Relaxed point defects in MoSi2 (P6222)

Each is one defect in a periodic cell, named by the atoms that it adds and removes. Nearby atoms may have rearranged, and its site needn't be the most stable one. Unless it was free, the lattice is the bulk crystal's, which may come from another functional.

One interstitial H atom (HMo3Si6), relaxed in LDA with the lattice free:
10
Lattice="4.5938 0.0182 -0.0018 2.2811 -3.9874 0.0018 0.0022 0.004 -6.592" pbc="T T T"
Si 3.242 -3.486 -5.561
Mo 5.68 -2.017 -5.49
Si 3.37 -0.744 -5.516
H 4.328 -2.628 -4.39
Si 2.217 -2.74 -3.263
Mo 2.194 -0.117 -3.292
Si 4.528 -1.259 -3.219
Si 5.7 -3.423 -1.094
Mo 3.424 -2.109 -1.094
Si 1.127 -0.782 -1.094
